Relaxed structures: TiAl(101) on Ta2C(01−12) (anti-CdI2 structure)

The metal film is strained to fit the substrate, and the learned potential PET-MAD placed it. DFT then relaxed the substrate's upper half and the film's two nearest planes, with the rest of the film rigid.

The substrate's slab alone (25 C and 50 Ta atoms), relaxed in r2SCAN+rVV10:
75
Lattice="-6.2056 7.2948 0 -9.3085 -7.2948 0 0 0 27.7277" pbc="T T F"
Ta -10.859 -1.873 5.5
Ta -7.756 -1.873 5.5
Ta -4.653 -1.872 5.5
Ta -7.756 5.422 5.5
Ta -4.653 5.422 5.5
C -12.41 -3.366 5.597
C -9.307 -3.366 5.597
C -6.204 -3.366 5.597
C -9.307 3.929 5.597
C -6.204 3.929 5.597
Ta -10.858 -4.801 6.101
Ta -7.756 -4.801 6.101
Ta -10.858 2.494 6.101
Ta -7.756 2.494 6.101
Ta -4.653 2.494 6.101
Ta -9.308 -7.133 7.157
Ta -12.411 0.162 7.157
Ta -9.308 0.162 7.157
Ta -6.205 0.162 7.157
Ta -3.102 0.162 7.157
C -13.962 -1.349 7.527
C -10.859 -1.349 7.527
C -7.756 -1.349 7.527
C -4.653 -1.349 7.527
C -7.756 5.945 7.527
Ta -12.411 -2.846 7.847
Ta -9.308 -2.846 7.847
Ta -6.205 -2.846 7.847
Ta -9.308 4.449 7.847
Ta -6.205 4.449 7.847
Ta -10.86 -5.164 8.99
Ta -7.757 -5.164 8.99
Ta -10.86 2.131 8.99
Ta -7.757 2.131 8.99
Ta -4.654 2.131 8.99
C -9.309 -6.671 9.308
C -12.411 0.624 9.308
C -9.309 0.624 9.308
C -6.206 0.624 9.308
C -3.103 0.624 9.308
Ta -13.963 -0.878 9.62
Ta -10.86 -0.878 9.62
Ta -7.757 -0.878 9.62
Ta -4.654 -0.878 9.62
Ta -1.551 -0.878 9.62
Ta -12.411 -3.196 10.766
Ta -9.308 -3.196 10.766
Ta -6.205 -3.196 10.766
Ta -9.308 4.098 10.766
Ta -6.205 4.098 10.766
C -10.86 -4.692 11.085
C -7.757 -4.692 11.085
C -10.86 2.602 11.085
C -7.757 2.602 11.085
C -4.654 2.602 11.085
Ta -9.309 -6.205 11.456
Ta -12.412 1.09 11.456
Ta -9.309 1.09 11.456
Ta -6.206 1.09 11.456
Ta -3.103 1.09 11.456
Ta -13.963 -1.243 12.513
Ta -10.86 -1.243 12.513
Ta -7.757 -1.243 12.513
Ta -4.654 -1.243 12.513
Ta -7.757 6.052 12.513
C -12.411 -2.677 13.014
C -9.309 -2.677 13.014
C -6.206 -2.677 13.014
C -9.309 4.617 13.014
C -6.206 4.617 13.014
Ta -10.86 -4.169 13.111
Ta -7.757 -4.169 13.111
Ta -10.86 3.126 13.111
Ta -7.757 3.126 13.111
Ta -4.654 3.126 13.111

The strained film alone (32 Al and 32 Ti atoms), relaxed in r2SCAN+rVV10:
64
Lattice="-6.2056 7.2948 0 -9.3085 -7.2948 0 0 0 27.7277" pbc="T T F"
Al -11.384 -3.23 15.319
Al -6.342 -2.319 15.319
Al -11.772 -0.495 15.319
Al -6.73 0.417 15.319
Al -1.688 1.329 15.319
Al -12.16 2.241 15.319
Al -7.117 3.152 15.319
Al -7.505 5.888 15.319
Ti -8.691 -4.168 15.432
Ti -9.078 -1.433 15.432
Ti -4.036 -0.521 15.432
Ti -14.508 0.391 15.432
Ti -9.466 1.303 15.432
Ti -4.424 2.215 15.432
Ti -9.854 4.038 15.432
Ti -4.812 4.95 15.432
Al -9.461 -5.65 17.666
Ti -7.138 -3.819 17.689
Al -9.849 -2.915 17.666
Ti -12.568 -1.996 17.689
Al -4.807 -2.003 17.666
Ti -7.526 -1.084 17.689
Al -10.237 -0.179 17.666
Ti -2.484 -0.172 17.689
Ti -12.956 0.74 17.689
Al -5.195 0.733 17.666
Ti -7.914 1.652 17.689
Al -10.625 2.556 17.666
Ti -2.872 2.563 17.689
Al -5.583 3.468 17.666
Ti -8.302 4.387 17.689
Al -5.97 6.204 17.666
Al -7.872 -5.312 19.974
Ti -10.587 -4.4 19.974
Ti -5.545 -3.488 19.974
Al -8.26 -2.576 19.974
Ti -10.975 -1.664 19.974
Al -3.218 -1.664 19.974
Al -13.69 -0.752 19.974
Ti -5.933 -0.752 19.974
Al -8.648 0.16 19.974
Ti -0.891 0.16 19.974
Ti -11.363 1.071 19.974
Al -3.606 1.071 19.974
Ti -6.321 1.983 19.974
Al -9.036 2.895 19.974
Al -3.994 3.807 19.974
Ti -6.709 4.719 19.974
Ti -8.956 -4.105 22.282
Al -11.671 -3.193 22.282
Al -6.629 -2.281 22.282
Ti -9.344 -1.369 22.282
Al -12.059 -0.457 22.282
Ti -4.301 -0.457 22.282
Ti -14.773 0.455 22.282
Al -7.016 0.455 22.282
Ti -9.731 1.367 22.282
Al -1.974 1.367 22.282
Al -12.446 2.278 22.282
Ti -4.689 2.278 22.282
Al -7.404 3.19 22.282
Ti -10.119 4.102 22.282
Ti -5.077 5.014 22.282
Al -7.792 5.926 22.282
